Relaxed structures: P2/c MgWO4(010) on P2/c ZnWO4(010)

1 cell of MgWO4(010) on 1 of ZnWO4(010), with [100] along [100]; the film is strained by +0.1% and +0.0% in the plane and +0.1% along its normal. The learned potential PET-MAD placed the film on the substrate, for up to three pairs of terminations. DFT then relaxed up to 6 Å on each side of the interface, with the rest of the substrate held and the rest of the film rigid, and the same atoms of each slab alone.

The interface (8 Mg, 64 O, 16 W and 8 Zn atoms), relaxed in r2SCAN+rVV10:
96
Lattice="4.661 0 0 0.0412 4.9081 0 0 0 57.6" pbc="T T F"
O 3.482 2.785 6.782
O 1.23 4.588 6.783
Zn 4.665 1.235 7.318
W 2.355 3.686 7.828
O 3.361 0.275 8.355
O 1.313 2.187 8.355
O 3.366 2.75 9.534
O 1.351 4.616 9.532
W 2.34 1.228 10.004
Zn 4.691 3.682 10.748
O 3.53 0.475 11.102
O 1.146 1.979 11.1
O 3.552 2.93 12.477
O 1.171 4.432 12.477
Zn 0.01 1.227 12.796
W 2.361 3.681 13.588
O 3.347 0.316 14.028
O 1.334 2.138 14.028
O 3.368 2.77 15.228
O 1.355 4.592 15.228
W 2.341 1.227 15.668
Zn 0.031 3.681 16.46
O 3.531 0.476 16.779
O 1.151 1.978 16.779
O 3.552 2.93 18.166
O 1.171 4.432 18.166
Zn 0.01 1.227 18.485
W 2.361 3.681 19.277
O 3.347 0.316 19.717
O 1.334 2.138 19.717
O 3.368 2.77 20.916
O 1.355 4.592 20.916
W 2.341 1.227 21.357
Zn 0.031 3.681 22.148
O 3.531 0.476 22.467
O 1.151 1.978 22.467
O 3.555 2.929 23.857
O 1.176 4.432 23.857
Zn 0.014 1.227 24.176
W 2.364 3.68 24.961
O 3.354 0.312 25.403
O 1.34 2.139 25.404
O 3.376 2.766 26.607
O 1.365 4.59 26.608
W 2.353 1.224 27.046
Zn 0.042 3.677 27.837
O 3.546 0.484 28.154
O 1.158 1.962 28.154
O 3.562 2.926 29.537
O 1.186 4.429 29.538
Mg 0.023 1.224 29.817
W 2.374 3.678 30.645
O 3.361 0.309 31.075
O 1.346 2.138 31.075
O 3.379 2.764 32.289
O 1.368 4.593 32.29
W 2.352 1.225 32.718
Mg 0.042 3.679 33.547
O 3.545 0.482 33.827
O 1.16 1.968 33.827
O 3.569 2.934 35.208
O 1.176 4.424 35.208
Mg 0.021 1.225 35.485
W 2.373 3.679 36.318
O 3.358 0.315 36.745
O 1.346 2.135 36.745
O 3.379 2.769 37.957
O 1.366 4.589 37.957
W 2.352 1.225 38.384
Mg 0.042 3.679 39.217
O 3.549 0.48 39.494
O 1.155 1.97 39.494
O 3.569 2.934 40.865
O 1.176 4.424 40.865
Mg 0.021 1.225 41.142
W 2.373 3.679 41.975
O 3.358 0.315 42.401
O 1.346 2.135 42.401
O 3.379 2.769 43.614
O 1.366 4.589 43.614
W 2.352 1.225 44.041
Mg 0.042 3.679 44.874
O 3.549 0.48 45.15
O 1.155 1.97 45.15
O 3.56 2.928 46.509
O 1.18 4.43 46.51
Mg 0.021 1.226 46.82
W 2.373 3.682 47.611
O 3.366 0.282 48.077
O 1.333 2.175 48.081
O 3.387 2.725 49.261
O 1.346 4.646 49.26
W 2.344 1.231 49.781
Mg 0.035 3.686 50.292
O 3.462 0.34 50.839
O 1.23 2.123 50.843

The strained slab of P2/c MgWO4(010) alone (8 Mg, 32 O and 8 W atoms), relaxed in r2SCAN+rVV10:
48
Lattice="4.661 0 0 0.0412 4.9081 0 0 0 34.56" pbc="T T F"
O 3.488 2.804 6.615
O 1.254 4.564 6.614
Mg 0.02 1.23 7.144
W 2.37 3.684 7.681
O 3.374 0.275 8.191
O 1.327 2.185 8.191
O 3.384 2.747 9.375
O 1.359 4.619 9.375
W 2.352 1.229 9.833
Mg 0.042 3.682 10.637
O 3.541 0.48 10.937
O 1.162 1.976 10.938
O 3.569 2.937 12.308
O 1.176 4.426 12.308
Mg 0.021 1.227 12.585
W 2.373 3.681 13.418
O 3.358 0.317 13.845
O 1.346 2.137 13.845
O 3.379 2.771 15.057
O 1.366 4.591 15.057
W 2.352 1.227 15.484
Mg 0.042 3.681 16.317
O 3.549 0.482 16.594
O 1.155 1.972 16.594
O 3.569 2.937 17.965
O 1.176 4.426 17.965
Mg 0.021 1.227 18.242
W 2.373 3.681 19.075
O 3.358 0.317 19.501
O 1.346 2.137 19.501
O 3.379 2.771 20.714
O 1.366 4.591 20.714
W 2.352 1.227 21.141
Mg 0.042 3.681 21.974
O 3.549 0.482 22.25
O 1.155 1.972 22.25
O 3.56 2.93 23.609
O 1.18 4.433 23.61
Mg 0.021 1.228 23.92
W 2.373 3.684 24.711
O 3.366 0.284 25.177
O 1.333 2.177 25.181
O 3.387 2.727 26.361
O 1.347 4.648 26.36
W 2.344 1.233 26.881
Mg 0.035 3.688 27.392
O 3.462 0.343 27.939
O 1.23 2.125 27.943
